Relaxed structures: Immm Nb3B4(001) on Pnma SnSe(100)

9 cells of Nb3B4(001) on 5 of SnSe(100), with [110] along [001]; the film is strained by +4.0% and −2.3% in the plane and −0.5% along its normal. The learned potential PET-MAD placed the film on the substrate, for up to three pairs of terminations. DFT then relaxed up to 6 Å on each side of the interface, with the rest of the substrate held and the rest of the film rigid, and the same atoms of each slab alone.

The interface (72 B, 54 Nb, 40 Se and 40 Sn atoms), relaxed in r2SCAN+rVV10:
206
Lattice="0 4.6081 0 -20.561 0 0 0 0 48" pbc="T T F"
Sn -17.493 4.126 6.719
Sn -13.381 4.126 6.719
Sn -9.268 4.126 6.719
Sn -5.156 4.126 6.719
Sn -1.044 4.126 6.719
Se -19.549 2.27 7.024
Se -15.437 2.27 7.024
Se -11.324 2.27 7.024
Se -7.212 2.27 7.024
Se -3.1 2.27 7.024
Se -17.494 4.575 9.421
Se -13.382 4.575 9.421
Se -9.27 4.575 9.421
Se -5.158 4.575 9.421
Se -1.046 4.575 9.421
Sn -19.551 1.81 9.724
Sn -15.439 1.81 9.724
Sn -11.327 1.81 9.724
Sn -7.215 1.81 9.724
Sn -3.103 1.81 9.724
Sn -17.477 2.869 12.483
Sn -13.365 2.869 12.483
Sn -9.252 2.869 12.483
Sn -5.14 2.869 12.483
Sn -1.028 2.869 12.483
Se -19.533 0.089 12.819
Se -15.421 0.089 12.819
Se -11.309 0.089 12.819
Se -7.196 0.089 12.819
Se -3.084 0.089 12.819
Se -17.477 2.393 15.208
Se -13.365 2.393 15.208
Se -9.252 2.393 15.208
Se -5.14 2.393 15.208
Se -1.028 2.393 15.208
Sn -19.533 0.565 15.543
Sn -15.421 0.565 15.543
Sn -11.309 0.565 15.543
Sn -7.196 0.565 15.543
Sn -3.084 0.565 15.543
Sn -17.477 4.043 18.226
Sn -13.365 4.043 18.226
Sn -9.252 4.043 18.226
Sn -5.14 4.043 18.226
Sn -1.028 4.043 18.226
Se -19.533 2.216 18.562
Se -15.421 2.216 18.562
Se -11.309 2.216 18.562
Se -7.196 2.216 18.562
Se -3.084 2.216 18.562
Se -17.477 4.519 20.951
Se -13.365 4.519 20.951
Se -9.252 4.519 20.951
Se -5.14 4.519 20.951
Se -1.028 4.519 20.951
Sn -19.533 1.739 21.286
Sn -15.421 1.739 21.286
Sn -11.309 1.739 21.286
Sn -7.196 1.739 21.286
Sn -3.084 1.739 21.286
Sn -13.356 2.979 23.649
Sn -17.529 3.028 23.68
Sn -9.184 2.997 23.814
Sn -5.183 3.188 23.767
Sn -1.089 3.156 23.983
Se -11.33 0.167 24.14
Se -15.408 0.075 24.303
Se -7.238 0.298 24.309
Se -19.491 0.193 24.412
Se -3.167 0.339 24.37
Se -9.387 2.312 26.532
Se -12.936 2.327 26.84
Sn -11.011 4.468 26.791
Sn -14.581 0.245 26.951
Se -17.061 2.025 26.951
Se -5.547 2.656 27.029
Se -1.064 3.07 27.03
Sn -7.33 4.465 27.116
Sn -18.857 0.21 27.196
Sn -2.9 0.219 27.201
Nb -0.228 0.044 29.173
Nb -16.216 0.663 29.22
Nb -11.665 1.153 29.192
Nb -6.963 1.696 29.195
Nb -2.419 2.197 29.188
Nb -18.417 2.693 29.172
Nb -13.901 3.162 29.21
Nb -9.315 3.662 29.17
Nb -4.775 4.147 29.191
B -9.32 1.387 29.944
B -18.479 0.371 29.98
B -13.914 0.876 29.975
B -4.73 1.885 30
B -0.168 2.402 29.983
B -16.169 2.97 29.993
B -11.62 3.439 29.962
B -7.043 3.961 29.969
B -2.474 4.471 29.975
B -8.19 0.365 30.84
B -10.477 2.404 30.844
B -12.762 4.467 30.847
B -3.607 0.876 30.874
B -19.601 1.4 30.859
B -15.05 1.908 30.869
B -5.892 2.927 30.884
B -1.321 3.437 30.879
B -17.324 3.969 30.872
Nb -10.469 0.109 31.77
Nb -5.904 0.633 31.778
Nb -1.329 1.142 31.775
Nb -17.329 1.665 31.785
Nb -12.767 2.161 31.782
Nb -8.201 2.668 31.761
Nb -3.615 3.191 31.782
Nb -19.608 3.717 31.781
Nb -15.042 4.219 31.802
B -8.188 0.369 32.68
B -3.615 0.882 32.695
B -19.609 1.397 32.692
B -15.043 1.911 32.695
B -10.473 2.415 32.678
B -5.902 2.93 32.689
B -1.329 3.443 32.689
B -17.327 3.964 32.694
B -12.756 4.468 32.686
B -18.469 0.373 33.647
B -13.897 0.886 33.645
B -9.329 1.394 33.633
B -4.76 1.907 33.648
B -0.19 2.419 33.643
B -16.185 2.932 33.645
B -11.612 3.444 33.633
B -7.049 3.955 33.639
B -2.474 4.465 33.651
Nb -0.192 0.115 34.364
Nb -16.184 0.627 34.364
Nb -11.615 1.139 34.364
Nb -7.045 1.651 34.364
Nb -2.476 2.163 34.364
Nb -18.468 2.675 34.364
Nb -13.899 3.187 34.364
Nb -9.33 3.699 34.364
Nb -4.761 4.211 34.364
Nb -18.469 0.371 36.215
Nb -13.9 0.883 36.215
Nb -9.331 1.395 36.215
Nb -4.762 1.907 36.215
Nb -0.193 2.419 36.215
Nb -16.185 2.931 36.215
Nb -11.616 3.443 36.215
Nb -7.046 3.955 36.215
Nb -2.477 4.467 36.215
B -0.193 0.115 36.925
B -16.185 0.627 36.925
B -11.616 1.139 36.925
B -7.046 1.651 36.925
B -2.477 2.163 36.925
B -18.469 2.675 36.925
B -13.9 3.187 36.925
B -9.331 3.699 36.925
B -4.762 4.211 36.925
B -10.475 0.115 37.874
B -5.906 0.627 37.874
B -1.337 1.139 37.874
B -17.329 1.651 37.874
B -12.76 2.163 37.874
B -8.191 2.675 37.874
B -3.622 3.187 37.874
B -19.613 3.699 37.874
B -15.044 4.211 37.874
Nb -8.19 0.37 38.779
Nb -3.621 0.882 38.779
Nb -19.613 1.394 38.779
Nb -15.043 1.906 38.779
Nb -10.474 2.418 38.779
Nb -5.905 2.93 38.779
Nb -1.336 3.442 38.779
Nb -17.328 3.954 38.779
Nb -12.759 4.466 38.779
B -10.476 0.113 39.671
B -5.907 0.625 39.671
B -1.337 1.137 39.671
B -17.329 1.649 39.671
B -12.76 2.161 39.671
B -8.191 2.673 39.671
B -3.622 3.185 39.671
B -19.614 3.697 39.671
B -15.045 4.209 39.671
B -0.194 0.113 40.603
B -16.186 0.625 40.603
B -11.617 1.137 40.603
B -7.048 1.649 40.603
B -2.479 2.161 40.603
B -18.471 2.673 40.603
B -13.902 3.185 40.603
B -9.332 3.697 40.603
B -4.763 4.209 40.603
Nb -18.47 0.371 41.287
Nb -13.901 0.883 41.287
Nb -9.332 1.395 41.287
Nb -4.762 1.907 41.287
Nb -0.193 2.419 41.287
Nb -16.185 2.931 41.287
Nb -11.616 3.443 41.287
Nb -7.047 3.955 41.287
Nb -2.478 4.467 41.287

The strained slab of Immm Nb3B4(001) alone (72 B and 54 Nb atoms), relaxed in r2SCAN+rVV10:
126
Lattice="0 4.6081 0 -20.561 0 0 0 0 25.6" pbc="T T F"
Nb -0.193 0.116 6.779
Nb -16.185 0.628 6.779
Nb -11.616 1.14 6.779
Nb -7.046 1.652 6.779
Nb -2.477 2.164 6.779
Nb -18.469 2.676 6.779
Nb -13.9 3.188 6.779
Nb -9.331 3.7 6.779
Nb -4.762 4.212 6.779
B -18.469 0.372 7.449
B -13.9 0.884 7.449
B -9.331 1.396 7.449
B -4.762 1.908 7.449
B -0.193 2.42 7.449
B -16.185 2.932 7.449
B -11.616 3.444 7.449
B -7.046 3.956 7.449
B -2.477 4.468 7.449
B -8.189 0.372 8.363
B -3.62 0.884 8.363
B -19.612 1.396 8.363
B -15.043 1.908 8.363
B -10.473 2.42 8.363
B -5.904 2.932 8.363
B -1.335 3.444 8.363
B -17.327 3.956 8.363
B -12.758 4.468 8.363
Nb -10.473 0.116 9.296
Nb -5.904 0.628 9.296
Nb -1.335 1.14 9.296
Nb -17.327 1.652 9.296
Nb -12.758 2.164 9.296
Nb -8.189 2.676 9.296
Nb -3.62 3.188 9.296
Nb -19.612 3.7 9.296
Nb -15.043 4.212 9.296
B -8.189 0.372 10.201
B -3.62 0.884 10.201
B -19.612 1.396 10.201
B -15.043 1.908 10.201
B -10.473 2.42 10.201
B -5.904 2.932 10.201
B -1.335 3.444 10.201
B -17.327 3.956 10.201
B -12.758 4.468 10.201
B -18.469 0.372 11.153
B -13.9 0.884 11.153
B -9.331 1.396 11.153
B -4.762 1.908 11.153
B -0.193 2.42 11.153
B -16.185 2.932 11.153
B -11.616 3.444 11.153
B -7.046 3.956 11.153
B -2.477 4.468 11.153
Nb -0.193 0.116 11.875
Nb -16.185 0.628 11.875
Nb -11.616 1.14 11.875
Nb -7.046 1.652 11.875
Nb -2.477 2.164 11.875
Nb -18.469 2.676 11.875
Nb -13.9 3.188 11.875
Nb -9.331 3.7 11.875
Nb -4.762 4.212 11.875
Nb -18.47 0.372 13.726
Nb -13.901 0.884 13.726
Nb -9.332 1.396 13.726
Nb -4.763 1.908 13.726
Nb -0.194 2.42 13.726
Nb -16.186 2.932 13.726
Nb -11.617 3.444 13.726
Nb -7.048 3.956 13.726
Nb -2.478 4.468 13.726
B -0.194 0.116 14.436
B -16.186 0.628 14.436
B -11.617 1.14 14.436
B -7.048 1.652 14.436
B -2.478 2.164 14.436
B -18.47 2.676 14.436
B -13.901 3.188 14.436
B -9.332 3.7 14.436
B -4.763 4.212 14.436
B -10.476 0.116 15.386
B -5.907 0.628 15.386
B -1.338 1.14 15.386
B -17.33 1.652 15.386
B -12.761 2.164 15.386
B -8.192 2.676 15.386
B -3.623 3.188 15.386
B -19.614 3.7 15.386
B -15.045 4.212 15.386
Nb -8.191 0.371 16.29
Nb -3.622 0.883 16.29
Nb -19.613 1.395 16.29
Nb -15.044 1.907 16.29
Nb -10.475 2.419 16.29
Nb -5.906 2.931 16.29
Nb -1.337 3.443 16.29
Nb -17.329 3.955 16.29
Nb -12.76 4.467 16.29
B -10.477 0.114 17.182
B -5.908 0.626 17.182
B -1.339 1.138 17.182
B -17.33 1.65 17.182
B -12.761 2.162 17.182
B -8.192 2.674 17.182
B -3.623 3.186 17.182
B -19.615 3.698 17.182
B -15.046 4.21 17.182
B -0.195 0.114 18.114
B -16.187 0.626 18.114
B -11.618 1.138 18.114
B -7.049 1.65 18.114
B -2.48 2.162 18.114
B -18.472 2.674 18.114
B -13.903 3.186 18.114
B -9.334 3.698 18.114
B -4.764 4.21 18.114
Nb -18.471 0.372 18.798
Nb -13.902 0.884 18.798
Nb -9.332 1.396 18.798
Nb -4.763 1.908 18.798
Nb -0.194 2.42 18.798
Nb -16.186 2.932 18.798
Nb -11.617 3.444 18.798
Nb -7.048 3.956 18.798
Nb -2.479 4.468 18.798
